Computed properties of Zr2PbAsTe2 (P-4m2)

This crystal was derived from Zr2GeAsTe2 (P-4m2; itself a constructed crystal) by replacing Ge by Pb.

Method
Our DFT code relaxed the cell in r2SCAN+D3(BJ), with our DFT code's soft PAW datasets, plane waves to 500 eV, Gaussian smearing of 0.1 eV. That geometry also served for vdW-DF-cx (VASP). A copy was also relaxed with the hybrid HSE06+D3(BJ) (our DFT code) and rVV10 (our DFT code).

Computing times, on virtual CPUs of a shared Intel Xeon server
Method | k-points | One run
r2SCAN+D3(BJ) (our DFT code) | 10×10×4 | 3.1 min on 1 CPU
rVV10 (our DFT code) | 10×10×4 | 1.9 min on 1 CPU
vdW-DF-cx (VASP) | 10×10×4 | not given
r2SCAN+rVV10+SOC (our DFT code) | 10×10×4 | 4 min on 2 CPUs
HSE06+D3(BJ) (our DFT code) | 8×8×3 | 2.9 min on 4 CPUs
One run is the wall time to compute the 6-atom cell from scratch, at fixed geometry with those k-points, plus any analysis of its bands, orbitals and charges, which differs between methods.

HSE06+D3(BJ) (our DFT code): In tests on layered crystals, this functional made a layer's own lattice about 1% too small, and put the layers about 3% too close. HSE06+D3(BJ) tends to make a metal's bands too wide and its moments too large, so a GGA is often nearer to measurement. The density of states is a broadened average over interpolated bands, and can be 20% or more from the value at the Fermi level itself.

Properties
Formation energy (eV/atom): r2SCAN+D3(BJ) gives −0.802, HSE06+D3(BJ) gives −0.877, rVV10 gives −0.570
Volume per atom (Å³): r2SCAN+D3(BJ) gives 23.69, HSE06+D3(BJ) gives 22.42, rVV10 gives 25.04
Bulk modulus (GPa): rVV10 gives 79
Density of states at E_F (states/eV per atom): r2SCAN+D3(BJ) gives 0.35, HSE06+D3(BJ) gives 0.26, rVV10 gives 0.45, vdW-DF-cx gives 0.42
Shear modulus (GPa): rVV10 gives 34
Debye temperature from elasticity (K): rVV10 gives 236

It has no band gap in r2SCAN+D3(BJ), and the states at the Fermi level are mainly Zr d. It has none in HSE06+D3(BJ) either.

Stability
At 0 K, r2SCAN+D3(BJ) finds no imaginary vibration at the zone centre.

Structure
data_Zr2PbAsTe2
_symmetry_space_group_name_H-M 'P-4m2'
_symmetry_Int_Tables_number 115
_cell_length_a 4.078
_cell_length_b 4.078
_cell_length_c 8.549
_cell_angle_alpha 90
_cell_angle_beta 90
_cell_angle_gamma 90
loop_
_atom_site_label
_atom_site_fract_x
_atom_site_fract_y
_atom_site_fract_z
Pb1 0 0 0
As1 0.5 0.5 0
Zr1 0 0.5 0.2593
Te1 0.5 0 0.3776